Relaxed point defects in ZnSnN2 (Pna21)

Each is one defect in a periodic cell, named by the atoms that it adds and removes. Nearby atoms may have rearranged, and its site needn't be the most stable one. Unless it was free, the lattice is the bulk crystal's, which may come from another functional.

K in place of one Zn atom (KN32Sn16Zn15, charge +1, atomic moments summing to 1.4 μB), loosely relaxed in r2SCAN:
64
Lattice="-5.8461 -6.7331 5.4736 5.8461 -6.7331 5.4736 -5.8461 6.7331 5.4736" pbc="T T T"
Zn -0.61 -1.103 2.781
N -3.411 -2.531 4.749
N -0.414 -4.172 4.782
N -0.515 -0.804 4.767
N -3.393 0.873 4.774
Sn -5.412 -2.555 5.304
Zn 0.478 -5.888 5.423
Zn -2.376 -4.164 5.429
Sn 0.512 -2.461 5.414
Sn -2.464 -0.834 5.449
Zn -5.336 0.826 5.436
Sn -5.342 4.137 5.449
Zn 3.057 -4.173 5.54
Zn -2.48 2.542 5.486
N -5.969 -5.446 7.433
N -5.385 -2.432 7.414
N 0.545 -9.163 7.491
N -2.342 -7.618 7.487
N 3.388 -7.566 7.509
N 0.489 -5.839 7.455
N -2.442 -4.182 7.479
N 3.204 -4.072 7.506
N 0.438 -2.451 7.461
N -2.487 -0.832 7.501
N -5.339 0.863 7.478
N -2.447 2.565 7.516
N -5.352 4.145 7.518
N -5.139 -6.385 7.64
Zn -3.416 -9.226 8.145
Zn -3.442 -2.519 8.145
Zn -0.546 -0.825 8.119
Zn -6.309 -0.743 8.146
Zn 2.457 -9.261 8.182
Zn -0.417 -7.511 8.152
Sn -3.197 -5.923 8.242
Sn 2.413 -5.872 8.186
Sn -0.48 -4.147 8.168
Sn -3.415 0.864 8.183
Sn -6.362 2.488 8.196
Sn -6.652 -3.752 8.323
N -0.648 -1.199 10.067
N -8.858 0.899 10.096
N -3.385 -9.219 10.191
N -0.461 -7.523 10.19
N -0.453 -4.296 10.226
N -3.423 -2.575 10.177
N -9.239 -2.502 10.236
N -6.254 -0.848 10.181
N -3.411 -5.88 10.289
N -6.379 -4.153 10.307
N -3.344 0.841 10.258
K 0.374 -12.498 10.541
Sn -2.378 -7.564 10.914
Zn -5.398 -5.851 10.903
Zn -2.393 -4.183 10.874
Sn -5.301 -2.502 10.93
Sn -2.434 -0.92 10.907
Sn -8.196 -0.824 10.876
N -2.42 -4.15 12.903
N -2.427 -7.572 12.965
N -5.4 -5.805 13.034
Sn -3.383 -5.844 13.578
Zn -3.552 -9.118 13.681
Sn -6.36 -4.033 13.668

K in place of one Zn atom (KN80Sn40Zn39, charge -1), relaxed in r2SCAN:
160
Lattice="0 13.4662 0 5.8461 6.7331 -10.9472 -11.6923 6.7331 -5.4736" pbc="T T T"
N -2.461 16 -14.357
N -5.369 21.035 -14.356
N -2.454 22.734 -14.363
N -2.444 12.628 -14.342
N -5.36 17.686 -14.341
N -2.436 19.355 -14.337
N -5.361 24.403 -14.343
N -5.398 14.294 -13.994
Zn -3.41 10.952 -13.679
Zn -0.489 12.62 -13.683
Sn -0.515 15.991 -13.686
Zn -3.414 17.679 -13.676
Zn -6.328 19.358 -13.686
Zn -0.483 19.356 -13.673
Sn -3.431 21.043 -13.676
Sn -6.359 22.72 -13.678
Sn -0.514 22.722 -13.674
Zn -6.344 12.595 -13.64
Sn -3.425 14.313 -13.617
Sn -6.369 16.022 -13.62
N -0.492 9.247 -11.601
N -3.397 10.932 -11.622
N 2.393 10.962 -11.629
N -6.327 12.595 -11.584
N -0.494 12.633 -11.634
N 2.421 14.299 -11.605
N -0.516 15.968 -11.61
N 2.376 17.609 -11.63
N -3.392 17.671 -11.62
N -6.301 19.37 -11.639
N -0.479 19.36 -11.623
N -3.411 21.047 -11.602
N 2.441 21.024 -11.608
N -6.325 22.714 -11.609
N -3.389 14.31 -11.541
N -6.352 16.032 -11.541
Sn 3.442 12.617 -10.96
Zn -5.378 14.31 -10.974
Zn 0.47 14.303 -10.955
Zn 3.408 15.973 -10.959
Sn -8.247 19.343 -10.977
Sn 3.38 19.283 -10.959
Zn -8.279 22.734 -10.971
Zn -2.444 9.253 -10.943
Zn 3.348 9.282 -10.946
Sn -5.332 10.924 -10.918
Sn 0.477 10.953 -10.94
Sn -8.261 12.619 -10.921
Sn -2.416 12.615 -10.92
Zn -8.298 15.992 -10.926
Zn -2.447 15.991 -10.925
Sn 0.467 17.65 -10.938
Sn -5.326 17.693 -10.915
Sn -2.417 19.364 -10.941
Zn -5.364 21.046 -10.938
Zn 0.487 21.038 -10.95
N 3.403 5.869 -8.879
N 0.476 7.563 -8.9
N -8.283 9.299 -8.94
N -2.457 9.255 -8.894
N 3.393 9.254 -8.893
N 0.471 10.943 -8.866
N 3.408 12.613 -8.878
N -5.384 14.302 -8.905
N 0.466 14.296 -8.902
N -8.305 15.996 -8.878
N -2.452 15.998 -8.879
N 3.392 15.985 -8.899
N 0.468 17.668 -8.861
N -8.266 19.329 -8.918
N -2.444 19.357 -8.868
N -5.384 21.038 -8.886
N -5.354 10.94 -8.847
N -8.288 12.627 -8.848
N -2.436 12.611 -8.847
N -5.348 17.68 -8.844
Sn -9.217 21.045 -8.261
Sn -3.443 7.574 -8.198
Sn 2.42 7.561 -8.211
Sn -0.514 9.246 -8.216
Sn -6.366 9.259 -8.18
Zn -9.256 10.939 -8.208
Zn -3.403 10.931 -8.2
Zn 2.436 10.932 -8.23
Zn -6.326 12.625 -8.206
Zn -0.481 12.624 -8.199
Sn -9.29 14.311 -8.195
Sn -3.445 14.305 -8.22
Sn 2.409 14.298 -8.215
Sn -6.36 15.99 -8.207
Sn -0.514 15.976 -8.193
Zn -9.255 17.686 -8.213
Zn -3.396 17.678 -8.196
Zn 2.434 17.663 -8.224
Zn -6.33 19.354 -8.192
Zn -0.487 19.36 -8.217
N -8.795 7.61 -6.289
N 2.461 4.209 -6.182
N -0.463 5.907 -6.173
N -9.237 10.943 -6.152
N -3.356 10.941 -6.157
N 2.457 10.925 -6.187
N -6.298 12.63 -6.153
N -9.231 17.676 -6.157
N -3.348 17.664 -6.155
N -3.388 7.581 -6.125
N 2.448 7.574 -6.133
N -0.479 9.246 -6.146
N -6.257 9.281 -6.113
N -0.445 12.641 -6.149
N -9.232 14.317 -6.119
N -3.404 14.314 -6.149
N 2.448 14.31 -6.139
N -6.313 15.974 -6.13
N -0.463 15.981 -6.123
N -6.232 19.315 -6.147
Sn 0.526 4.222 -5.498
Sn -2.394 5.895 -5.462
K -11.205 7.57 -5.548
Zn -5.35 7.565 -5.471
Zn 0.494 7.576 -5.477
Zn -8.216 9.294 -5.461
Zn -2.425 9.26 -5.466
Sn 0.523 10.93 -5.491
Sn -11.197 11.013 -5.478
Sn -5.289 10.961 -5.461
Sn -8.238 12.626 -5.466
Sn -2.395 12.638 -5.491
Zn -11.18 14.308 -5.453
Zn -5.349 14.302 -5.466
Zn -8.266 16 -5.469
Zn -2.425 15.979 -5.49
Sn -11.187 17.604 -5.476
Sn -5.282 17.638 -5.462
Sn -8.178 19.343 -5.478
Zn 0.503 14.313 -5.439
N -2.481 15.995 -3.46
N -5.362 4.206 -3.388
N 0.502 4.253 -3.441
N -2.437 5.883 -3.387
N -5.378 7.567 -3.417
N 0.471 7.581 -3.431
N -2.452 9.262 -3.418
N 0.501 10.927 -3.432
N -5.361 10.95 -3.388
N -2.464 12.619 -3.429
N -5.38 14.3 -3.414
N 0.476 14.322 -3.364
Sn -0.539 2.597 -2.774
Zn -0.501 12.594 -2.789
Zn -3.409 4.202 -2.723
Zn -0.475 5.907 -2.73
Sn -3.437 7.575 -2.731
Sn -0.512 9.266 -2.723
Zn -3.407 10.941 -2.727
Sn -3.43 14.308 -2.738
N -0.678 12.252 -0.858
N -0.722 2.889 -0.79
N -0.464 5.976 -0.685
N -0.481 9.176 -0.653
